Relaxed crystal structures

Ba2FeAs2 (Ibam), relaxed in r2SCAN+rVV10:
{"group": "Ibam", "cell": {"a": 6.938, "b": 13.453, "c": 6.354}, "sites": [["Ba", "8j", 0.1887, 0.3583, 0], ["Fe", "4a", 0, 0, 0.25], ["As", "8j", 0.1973, 0.1047, 0]]}

K2NiSe2 (Ibam), relaxed in r2SCAN:
{"group": "Ibam", "cell": {"a": 6.767, "b": 13.241, "c": 6.398}, "sites": [["K", "8j", 0.173, 0.3555, 0], ["Ni", "4a", 0, 0, 0.25], ["Se", "8j", 0.1783, 0.1036, 0]]}

Na2CoTe2 (Ibam), relaxed in r2SCAN+rVV10:
{"group": "Ibam", "cell": {"a": 6.724, "b": 12.705, "c": 6.383}, "sites": [["Na", "8j", 0.1791, 0.3633, 0], ["Co", "4a", 0, 0, 0.25], ["Te", "8j", 0.21, 0.1166, 0]]}

K2CrTe2 (C2/m), relaxed in r2SCAN:
{"group": "C2/m", "cell": {"a": 16.031, "b": 6.89, "c": 7.336, "beta": 115.84}, "sites": [["K", "4i", 0.1372, 0, 0.4583], ["K", "4i", 0.3517, 0, 0.1806], ["Cr", "4g", 0, 0.2647, 0], ["Te", "4i", 0.1067, 0, 0.9168], ["Te", "4i", 0.3843, 0, 0.6964]]}

K2CrS2 (Ibam), relaxed in r2SCAN+rVV10:
{"group": "Ibam", "cell": {"a": 6.409, "b": 13.215, "c": 6.167}, "sites": [["K", "8j", 0.1591, 0.3503, 0], ["Cr", "4a", 0, 0, 0.25], ["S", "8j", 0.1658, 0.1114, 0]]}

Tl2FeSe2 (C2/m), relaxed in r2SCAN:
{"group": "C2/m", "cell": {"a": 14.433, "b": 5.571, "c": 7.581, "beta": 107.58}, "sites": [["Tl", "4i", 0.1395, 0, 0.4383], ["Tl", "4i", 0.3056, 0, 0.1548], ["Fe", "4g", 0, 0.2535, 0], ["Se", "4i", 0.0753, 0, 0.8148], ["Se", "4i", 0.3694, 0, 0.7993]]}

Na2FePo2 (Ibam), relaxed in r2SCAN+rVV10:
{"group": "Ibam", "cell": {"a": 7.105, "b": 13.155, "c": 6.309}, "sites": [["Na", "8j", 0.1755, 0.369, 0], ["Fe", "4a", 0, 0, 0.25], ["Po", "8j", 0.2179, 0.1225, 0]]}

Rb2FeTe2 (Ibam), relaxed in r2SCAN:
{"group": "Ibam", "cell": {"a": 7.672, "b": 14.7, "c": 6.834}, "sites": [["Rb", "8j", 0.175, 0.3558, 0], ["Fe", "4a", 0, 0, 0.25], ["Te", "8j", 0.1856, 0.1016, 0]]}

Li2FeTe2 (Ibam), relaxed in r2SCAN+rVV10:
{"group": "Ibam", "cell": {"a": 6.617, "b": 11.953, "c": 5.701}, "sites": [["Li", "8j", 0.1676, 0.3731, 0], ["Fe", "4a", 0, 0, 0.25], ["Te", "8j", 0.2389, 0.1285, 0]]}

Li2FeTe2 (Ibam), relaxed in r2SCAN:
{"group": "Ibam", "cell": {"a": 6.673, "b": 12.046, "c": 5.73}, "sites": [["Li", "8j", 0.1664, 0.3725, 0], ["Fe", "4a", 0, 0, 0.25], ["Te", "8j", 0.2379, 0.1275, 0]]}

Li2FeSe2 (Ibam), relaxed in r2SCAN+rVV10:
{"group": "Ibam", "cell": {"a": 6.286, "b": 10.886, "c": 5.419}, "sites": [["Li", "8j", 0.1518, 0.3623, 0], ["Fe", "4a", 0, 0, 0.25], ["Se", "8j", 0.2398, 0.1248, 0]]}
